Relaxed structures from a DFT study of Ga on Al's site at the threading edge (a-type) dislocation in AlN (P63mc)

They can include metastable forms and reference structures, such as a clean host or a free molecule. Learned potentials proposed many of the starting structures, and made any amorphous part.

The defect in the dipole's cell (Al339GaN340, charge -1, net moment 1 μB), relaxed in r2SCAN:
680
Lattice="26.4386 0 -0.0002 1.6211 26.9622 -0.0001 0 0 9.9566" pbc="T T T"
Ga 24.327 21.826 0.065
N 6.075 8.882 1.843
N 8.925 9.109 1.823
N 22.107 16.182 1.825
N 20.721 18.934 1.83
N 18.994 0.128 1.898
N 22.252 0.153 1.899
N 15.709 0.252 1.898
N 25.578 0.318 1.896
N 12.389 0.447 1.896
N 2.454 0.487 1.896
N 5.769 0.654 1.899
N 9.064 0.69 1.903
N 17.415 2.833 1.896
N 20.627 2.795 1.894
N 23.853 2.847 1.896
N 0.693 2.99 1.895
N 14.16 2.968 1.899
N 4.002 3.169 1.898
N 10.836 3.188 1.892
N 7.375 3.383 1.909
N 19.073 5.484 1.89
N 22.218 5.48 1.89
N 15.934 5.571 1.892
N 25.386 5.56 1.892
N 2.149 5.722 1.896
N 12.783 5.739 1.884
N 5.379 5.959 1.902
N 8.544 6.446 1.89
N 17.612 8.229 1.883
N 20.652 8.169 1.882
N 23.701 8.208 1.881
N 26.726 8.345 1.881
N 14.605 8.377 1.886
N 3.247 8.567 1.876
N 11.649 8.56 1.88
N 19.163 10.899 1.873
N 22.148 10.88 1.872
N 25.119 10.998 1.874
N 16.21 11.052 1.879
N 1.603 11.23 1.877
N 13.286 11.254 1.88
N 4.5 11.48 1.867
N 10.444 11.588 1.863
N 7.424 11.675 1.854
N 20.65 13.554 1.858
N 23.605 13.629 1.862
N 17.726 13.713 1.87
N 14.821 13.943 1.878
N 26.498 13.905 1.875
N 2.982 14.121 1.873
N 11.928 14.193 1.874
N 5.93 14.294 1.869
N 8.942 14.313 1.87
N 19.224 16.339 1.853
N 16.35 16.623 1.875
N 24.949 16.58 1.875
N 1.455 16.773 1.872
N 13.433 16.841 1.877
N 4.422 16.935 1.875
N 7.436 17.003 1.876
N 10.454 16.971 1.877
N 23.273 19.224 1.868
N 17.961 19.277 1.864
N 26.274 19.408 1.867
N 15.032 19.486 1.876
N 2.843 19.563 1.877
N 12.024 19.622 1.881
N 5.901 19.664 1.881
N 8.97 19.684 1.882
N 20.304 21.747 1.9
N 16.987 22.021 1.891
N 27.533 22.128 1.889
N 13.77 22.216 1.889
N 4.268 22.268 1.888
N 7.435 22.343 1.889
N 10.596 22.325 1.889
N 22.248 24.381 1.906
N 18.892 24.494 1.9
N 25.651 24.625 1.894
N 15.558 24.719 1.894
N 2.523 24.792 1.893
N 5.795 24.938 1.894
N 12.27 24.921 1.895
N 9.038 25 1.895
N 24.362 21.954 1.967
Al 22.108 17.901 2.433
Al 21.711 20.446 2.428
Al 19.017 1.935 2.475
Al 15.767 2.048 2.477
Al 22.245 1.956 2.475
Al 25.523 2.101 2.476
Al 12.477 2.221 2.483
Al 2.383 2.272 2.477
Al 5.722 2.461 2.475
Al 9.07 2.517 2.478
Al 17.483 4.632 2.479
Al 20.643 4.592 2.478
Al 23.818 4.643 2.478
Al 0.588 4.777 2.479
Al 14.328 4.758 2.486
Al 3.83 4.957 2.477
Al 7.164 5.209 2.472
Al 19.115 7.278 2.48
Al 22.188 7.274 2.479
Al 16.062 7.368 2.484
Al 25.257 7.354 2.481
Al 1.853 7.508 2.482
Al 13.049 7.528 2.492
Al 4.806 7.721 2.48
Al 10.047 7.81 2.493
Al 7.576 8.055 2.457
Al 17.647 10.02 2.48
Al 20.652 9.957 2.477
Al 23.666 9.998 2.477
Al 26.648 10.141 2.478
Al 14.684 10.177 2.482
Al 3.137 10.365 2.475
Al 11.745 10.388 2.474
Al 6.023 10.637 2.473
Al 8.91 10.794 2.471
Al 19.154 12.678 2.474
Al 22.148 12.659 2.471
Al 16.212 12.846 2.477
Al 25.121 12.786 2.474
Al 1.586 13.033 2.474
Al 13.296 13.063 2.475
Al 4.502 13.258 2.475
Al 10.408 13.343 2.48
Al 7.436 13.419 2.478
Al 20.636 15.312 2.464
Al 23.624 15.4 2.466
Al 17.717 15.498 2.471
Al 14.827 15.747 2.475
Al 26.481 15.714 2.469
Al 2.978 15.909 2.474
Al 11.911 15.972 2.479
Al 5.941 16.063 2.478
Al 8.937 16.084 2.479
Al 19.262 18.107 2.457
Al 16.435 18.424 2.472
Al 24.828 18.415 2.452
Al 1.372 18.565 2.469
Al 13.492 18.629 2.476
Al 4.39 18.717 2.474
Al 7.437 18.783 2.476
Al 10.482 18.753 2.477
Al 18.528 21.007 2.451
Al 25.964 21.179 2.451
Al 2.708 21.345 2.466
Al 15.318 21.258 2.465
Al 5.864 21.448 2.473
Al 12.152 21.405 2.471
Al 9.007 21.469 2.474
Al 20.538 23.549 2.46
Al 24.022 23.663 2.456
Al 17.167 23.799 2.466
Al 27.344 23.898 2.463
Al 13.869 24.004 2.47
Al 4.187 24.051 2.471
Al 7.424 24.133 2.473
Al 10.635 24.116 2.473
Al 22.248 26.21 2.469
Al 18.952 26.3 2.47
Al 25.574 26.394 2.467
Al 15.632 26.505 2.474
Al 2.452 26.571 2.473
Al 5.761 26.73 2.473
Al 12.302 26.721 2.473
Al 9.041 26.803 2.473
Al 11.309 4.834 2.58
N 7.527 8.023 4.319
N 6.022 10.62 4.346
N 8.902 10.772 4.325
N 20.627 15.281 4.338
N 23.646 15.361 4.344
N 22.122 17.844 4.298
N 19.261 18.079 4.324
N 19.015 1.956 4.386
N 22.248 1.982 4.385
N 15.762 2.074 4.386
N 25.524 2.133 4.383
N 2.383 2.302 4.385
N 12.463 2.262 4.389
N 5.724 2.489 4.393
N 9.074 2.548 4.399
N 17.483 4.641 4.381
N 20.643 4.603 4.38
N 23.817 4.657 4.379
N 0.583 4.793 4.38
N 14.319 4.775 4.382
N 11.179 4.948 4.358
N 3.818 4.969 4.383
N 7.149 5.214 4.391
N 19.114 7.275 4.373
N 22.186 7.272 4.372
N 25.252 7.349 4.37
N 16.064 7.359 4.374
N 1.836 7.495 4.367
N 13.063 7.511 4.371
N 4.77 7.693 4.36
N 10.079 7.723 4.367
N 20.649 9.945 4.365
N 17.638 10.004 4.367
N 23.67 9.985 4.365
N 26.657 10.121 4.365
N 14.676 10.156 4.369
N 3.143 10.342 4.365
N 11.738 10.356 4.372
N 22.151 12.639 4.356
N 19.141 12.656 4.357
N 16.196 12.823 4.365
N 25.14 12.759 4.359
N 1.603 13.008 4.365
N 13.279 13.037 4.37
N 4.515 13.24 4.359
N 10.393 13.321 4.356
N 7.44 13.402 4.351
N 17.703 15.475 4.355
N 14.813 15.723 4.367
N 26.498 15.686 4.361
N 2.993 15.891 4.364
N 11.899 15.954 4.365
N 5.949 16.051 4.362
N 8.935 16.072 4.362
N 16.437 18.401 4.363
N 24.849 18.374 4.354
N 1.382 18.55 4.364
N 13.492 18.616 4.37
N 4.398 18.711 4.369
N 10.482 18.747 4.37
N 7.441 18.78 4.37
N 21.713 20.515 4.368
N 18.537 21.015 4.382
N 26.007 21.174 4.364
N 15.323 21.263 4.381
N 2.717 21.35 4.373
N 12.155 21.411 4.379
N 5.868 21.456 4.377
N 9.01 21.475 4.377
N 20.538 23.58 4.39
N 24.015 23.744 4.38
N 17.167 23.825 4.384
N 27.35 23.932 4.383
N 13.868 24.025 4.384
N 4.192 24.074 4.382
N 10.635 24.132 4.382
N 7.428 24.151 4.382
N 22.248 26.242 4.391
N 18.947 26.329 4.387
N 25.577 26.442 4.382
N 15.626 26.537 4.385
N 2.456 26.606 4.384
N 12.299 26.749 4.389
N 5.766 26.758 4.387
N 9.043 26.827 4.388
Al 12.759 5.737 4.946
Al 5.351 5.968 4.946
Al 8.504 6.517 4.931
Al 8.906 9.061 4.941
Al 20.776 18.901 4.923
Al 20.331 21.748 4.943
Al 18.998 0.145 4.961
Al 22.257 0.175 4.962
Al 15.711 0.273 4.961
Al 25.577 0.345 4.965
Al 2.451 0.514 4.964
Al 12.39 0.477 4.961
Al 5.767 0.676 4.962
Al 9.061 0.708 4.96
Al 17.419 2.847 4.962
Al 20.63 2.808 4.963
Al 23.855 2.865 4.962
Al 0.688 3.012 4.962
Al 14.163 2.987 4.957
Al 3.994 3.191 4.96
Al 10.838 3.245 4.951
Al 7.367 3.404 4.957
Al 19.076 5.488 4.964
Al 22.218 5.487 4.963
Al 15.937 5.574 4.962
Al 25.381 5.569 4.961
Al 2.135 5.729 4.957
Al 17.611 8.223 4.967
Al 20.652 8.166 4.966
Al 23.7 8.205 4.965
Al 26.723 8.337 4.965
Al 14.605 8.367 4.969
Al 3.237 8.549 4.965
Al 11.636 8.531 4.963
Al 6.066 8.861 4.954
Al 19.158 10.889 4.967
Al 22.151 10.872 4.966
Al 16.2 11.037 4.967
Al 25.129 10.986 4.966
Al 1.612 11.212 4.963
Al 13.273 11.232 4.966
Al 4.508 11.464 4.963
Al 10.421 11.557 4.964
Al 7.427 11.652 4.961
Al 20.648 13.541 4.964
Al 23.618 13.614 4.963
Al 17.717 13.699 4.964
Al 14.807 13.922 4.965
Al 26.511 13.888 4.96
Al 2.993 14.105 4.964
Al 11.909 14.17 4.967
Al 5.938 14.279 4.965
Al 8.936 14.299 4.964
Al 22.116 16.167 4.955
Al 19.229 16.327 4.957
Al 16.347 16.602 4.962
Al 24.954 16.559 4.952
Al 1.458 16.761 4.964
Al 13.426 16.822 4.968
Al 4.426 16.925 4.967
Al 7.436 16.995 4.967
Al 10.449 16.96 4.968
Al 23.252 19.135 4.981
Al 18.001 19.251 4.964
Al 26.255 19.395 4.971
Al 15.051 19.47 4.969
Al 2.834 19.558 4.968
Al 12.031 19.615 4.969
Al 5.897 19.662 4.967
Al 8.971 19.681 4.968
Al 17.005 22.028 4.957
Al 24.51 22.077 5.024
Al 27.533 22.143 4.969
Al 13.778 22.224 4.964
Al 4.26 22.278 4.966
Al 10.598 22.332 4.965
Al 7.433 22.351 4.966
Al 22.255 24.407 4.965
Al 18.9 24.514 4.959
Al 15.563 24.74 4.962
Al 25.658 24.666 4.978
Al 2.517 24.816 4.966
Al 12.27 24.937 4.963
Al 5.792 24.956 4.964
Al 9.037 25.014 4.963
N 6.075 8.882 6.821
N 8.925 9.109 6.801
N 4.5 11.48 6.845
N 10.444 11.588 6.841
N 7.424 11.675 6.832
N 20.651 13.555 6.838
N 23.605 13.629 6.84
N 17.726 13.713 6.848
N 5.93 14.294 6.847
N 8.942 14.313 6.848
N 22.108 16.187 6.811
N 19.224 16.339 6.83
N 24.951 16.579 6.846
N 1.456 16.772 6.85
N 20.721 18.918 6.778
N 17.962 19.277 6.846
N 26.277 19.402 6.841
N 24.407 21.966 6.801
N 18.996 0.125 6.877
N 22.253 0.15 6.877
N 15.709 0.251 6.876
N 25.577 0.317 6.875
N 12.389 0.447 6.874
N 2.454 0.487 6.874
N 5.769 0.654 6.877
N 9.064 0.69 6.882
N 17.416 2.833 6.875
N 20.627 2.794 6.873
N 23.853 2.847 6.874
N 0.692 2.99 6.874
N 14.16 2.968 6.878
N 4.002 3.169 6.877
N 10.836 3.188 6.87
N 7.375 3.383 6.887
N 19.073 5.483 6.869
N 22.218 5.48 6.868
N 15.934 5.571 6.871
N 25.386 5.56 6.87
N 2.148 5.721 6.874
N 12.783 5.739 6.863
N 5.379 5.959 6.881
N 8.544 6.446 6.868
N 17.612 8.229 6.862
N 20.652 8.169 6.86
N 23.7 8.208 6.86
N 26.726 8.345 6.86
N 14.605 8.377 6.864
N 3.247 8.567 6.854
N 11.649 8.56 6.858
N 19.163 10.899 6.852
N 22.148 10.881 6.85
N 25.119 10.999 6.852
N 16.21 11.051 6.857
N 1.603 11.23 6.855
N 13.286 11.254 6.859
N 14.821 13.943 6.857
N 26.498 13.905 6.853
N 2.982 14.12 6.851
N 11.928 14.193 6.852
N 16.35 16.622 6.853
N 13.433 16.841 6.855
N 4.422 16.935 6.853
N 7.436 17.003 6.854
N 10.454 16.971 6.855
N 23.282 19.224 6.852
N 15.032 19.486 6.855
N 2.844 19.563 6.855
N 12.024 19.622 6.859
N 5.901 19.663 6.859
N 8.97 19.684 6.86
N 20.287 21.75 6.857
N 16.982 22.023 6.862
N 27.54 22.128 6.854
N 13.769 22.217 6.866
N 4.268 22.268 6.864
N 7.435 22.343 6.866
N 10.596 22.325 6.867
N 22.247 24.371 6.884
N 18.89 24.494 6.877
N 25.655 24.625 6.88
N 15.557 24.719 6.871
N 2.525 24.793 6.87
N 5.796 24.938 6.871
N 12.27 24.921 6.873
N 9.038 25 6.873
Al 7.164 5.209 7.45
Al 7.576 8.055 7.435
Al 8.91 10.794 7.45
Al 20.636 15.313 7.446
Al 23.627 15.401 7.447
Al 17.717 15.497 7.45
Al 26.482 15.714 7.45
Al 22.11 17.906 7.431
Al 19.264 18.105 7.439
Al 21.625 20.44 7.425
Al 18.511 21.013 7.431
Al 25.973 21.175 7.434
Al 2.71 21.345 7.45
Al 15.315 21.259 7.442
Al 12.151 21.405 7.449
Al 20.53 23.547 7.443
Al 17.164 23.8 7.444
Al 27.351 23.895 7.448
Al 13.869 24.004 7.448
Al 4.188 24.05 7.449
Al 18.952 26.3 7.449
Al 19.018 1.933 7.454
Al 15.767 2.048 7.455
Al 22.246 1.954 7.454
Al 25.522 2.1 7.456
Al 12.477 2.221 7.462
Al 2.383 2.272 7.455
Al 5.722 2.461 7.453
Al 9.07 2.517 7.456
Al 17.484 4.631 7.458
Al 20.644 4.591 7.456
Al 23.818 4.642 7.456
Al 0.588 4.777 7.457
Al 14.329 4.758 7.464
Al 3.83 4.957 7.455
Al 19.115 7.278 7.459
Al 22.188 7.274 7.458
Al 16.063 7.368 7.462
Al 25.257 7.354 7.459
Al 1.853 7.508 7.461
Al 13.049 7.528 7.471
Al 4.806 7.72 7.458
Al 10.047 7.81 7.471
Al 17.647 10.021 7.458
Al 20.652 9.957 7.456
Al 23.666 9.998 7.456
Al 26.648 10.141 7.457
Al 14.684 10.177 7.46
Al 3.137 10.365 7.454
Al 11.745 10.388 7.453
Al 6.023 10.637 7.451
Al 19.154 12.678 7.453
Al 22.148 12.659 7.45
Al 16.212 12.845 7.455
Al 25.121 12.787 7.453
Al 1.587 13.033 7.452
Al 13.296 13.063 7.454
Al 4.502 13.258 7.454
Al 10.408 13.343 7.458
Al 7.436 13.419 7.456
Al 14.827 15.747 7.453
Al 2.979 15.909 7.453
Al 11.911 15.972 7.457
Al 5.941 16.063 7.456
Al 8.937 16.083 7.457
Al 16.434 18.423 7.451
Al 24.841 18.407 7.452
Al 1.376 18.563 7.452
Al 13.492 18.629 7.454
Al 4.391 18.717 7.453
Al 7.437 18.783 7.455
Al 10.482 18.753 7.455
Al 5.864 21.448 7.451
Al 9.007 21.469 7.452
Al 24.02 23.63 7.452
Al 7.425 24.133 7.451
Al 10.634 24.116 7.451
Al 22.251 26.203 7.45
Al 25.573 26.391 7.46
Al 15.632 26.506 7.452
Al 2.452 26.571 7.453
Al 5.761 26.73 7.451
Al 12.302 26.721 7.451
Al 9.041 26.804 7.451
Al 11.309 4.834 7.558
N 11.178 4.948 9.336
N 22.186 7.272 9.35
N 25.252 7.349 9.349
N 1.836 7.494 9.346
N 13.063 7.511 9.349
N 4.77 7.693 9.338
N 10.079 7.723 9.346
N 7.527 8.023 9.297
N 20.65 9.946 9.343
N 17.639 10.006 9.346
N 23.67 9.985 9.343
N 26.656 10.121 9.344
N 14.677 10.156 9.348
N 3.143 10.341 9.343
N 11.738 10.356 9.35
N 6.022 10.619 9.324
N 8.902 10.772 9.304
N 22.151 12.641 9.334
N 19.144 12.661 9.336
N 16.196 12.823 9.343
N 25.139 12.759 9.337
N 1.604 13.005 9.343
N 13.28 13.037 9.348
N 4.516 13.238 9.337
N 10.394 13.321 9.334
N 7.441 13.402 9.329
N 20.637 15.294 9.317
N 23.65 15.364 9.322
N 17.704 15.474 9.333
N 14.813 15.723 9.345
N 26.502 15.68 9.341
N 2.996 15.887 9.342
N 11.9 15.953 9.343
N 5.951 16.05 9.34
N 8.935 16.071 9.341
N 22.16 17.887 9.289
N 19.266 18.078 9.308
N 16.436 18.4 9.341
N 24.878 18.352 9.335
N 1.401 18.54 9.344
N 13.491 18.616 9.348
N 4.404 18.71 9.347
N 10.482 18.747 9.348
N 7.443 18.779 9.348
N 21.546 20.508 9.318
N 26.094 21.157 9.321
N 19.015 1.954 9.364
N 22.249 1.975 9.363
N 15.761 2.075 9.364
N 25.521 2.124 9.362
N 2.383 2.301 9.364
N 12.462 2.263 9.367
N 5.724 2.489 9.371
N 9.074 2.548 9.377
N 17.483 4.641 9.359
N 20.644 4.601 9.358
N 23.817 4.654 9.358
N 0.581 4.79 9.358
N 14.319 4.775 9.36
N 3.817 4.969 9.361
N 7.149 5.214 9.37
N 19.115 7.274 9.351
N 16.065 7.359 9.352
N 18.493 21.027 9.361
N 15.312 21.265 9.359
N 2.735 21.353 9.356
N 12.153 21.411 9.357
N 5.874 21.456 9.355
N 9.011 21.475 9.356
N 20.518 23.579 9.371
N 23.995 23.698 9.363
N 17.159 23.828 9.362
N 27.358 23.928 9.363
N 13.865 24.026 9.362
N 4.195 24.076 9.361
N 10.635 24.133 9.361
N 7.429 24.152 9.361
N 22.247 26.233 9.37
N 18.944 26.331 9.365
N 25.571 26.414 9.368
N 15.625 26.539 9.364
N 2.456 26.605 9.363
N 12.299 26.75 9.367
N 5.766 26.759 9.365
N 9.043 26.827 9.366
Al 18.998 0.141 9.938
Al 22.258 0.164 9.94
Al 15.71 0.274 9.939
Al 25.57 0.331 9.942
Al 2.45 0.513 9.942
Al 12.389 0.478 9.939
Al 5.767 0.677 9.94
Al 9.061 0.708 9.939
Al 17.419 2.846 9.94
Al 20.631 2.805 9.941
Al 23.854 2.862 9.94
Al 0.686 3.008 9.94
Al 14.162 2.987 9.935
Al 3.994 3.191 9.938
Al 10.838 3.245 9.929
Al 7.367 3.404 9.936
Al 19.076 5.487 9.942
Al 22.218 5.486 9.941
Al 15.937 5.574 9.94
Al 25.381 5.567 9.939
Al 2.134 5.727 9.935
Al 12.759 5.738 9.924
Al 5.351 5.967 9.924
Al 8.504 6.517 9.909
Al 17.612 8.224 9.945
Al 20.652 8.167 9.944
Al 23.7 8.205 9.944
Al 26.722 8.337 9.943
Al 14.605 8.367 9.947
Al 3.236 8.548 9.943
Al 11.636 8.532 9.941
Al 6.066 8.86 9.932
Al 8.906 9.061 9.92
Al 19.159 10.892 9.945
Al 22.151 10.874 9.944
Al 16.201 11.037 9.946
Al 25.128 10.986 9.944
Al 1.612 11.211 9.942
Al 13.274 11.232 9.945
Al 4.508 11.463 9.941
Al 10.421 11.557 9.943
Al 7.428 11.652 9.939
Al 20.652 13.55 9.941
Al 23.618 13.618 9.942
Al 17.718 13.699 9.943
Al 14.808 13.922 9.943
Al 26.512 13.886 9.938
Al 2.994 14.103 9.942
Al 11.909 14.17 9.946
Al 5.938 14.278 9.943
Al 8.936 14.299 9.943
Al 22.129 16.196 9.925
Al 19.23 16.328 9.935
Al 16.348 16.602 9.941
Al 24.958 16.563 9.933
Al 1.461 16.757 9.942
Al 13.426 16.822 9.946
Al 4.427 16.924 9.944
Al 7.437 16.995 9.945
Al 10.45 16.96 9.946
Al 20.783 18.9 9.924
Al 18.001 19.254 9.939
Al 23.301 19.274 9.917
Al 26.271 19.395 9.938
Al 15.05 19.471 9.946
Al 2.841 19.56 9.945
Al 12.031 19.615 9.947
Al 5.9 19.663 9.946
Al 8.972 19.681 9.946
Al 20.276 21.746 9.932
Al 16.986 22.033 9.941
Al 27.538 22.141 9.948
Al 13.773 22.225 9.943
Al 4.268 22.279 9.945
Al 10.598 22.332 9.944
Al 7.436 22.352 9.944
Al 22.256 24.387 9.937
Al 18.894 24.517 9.938
Al 25.631 24.605 9.944
Al 15.56 24.743 9.941
Al 2.516 24.814 9.944
Al 12.269 24.938 9.941
Al 5.793 24.957 9.943
Al 9.037 25.015 9.942
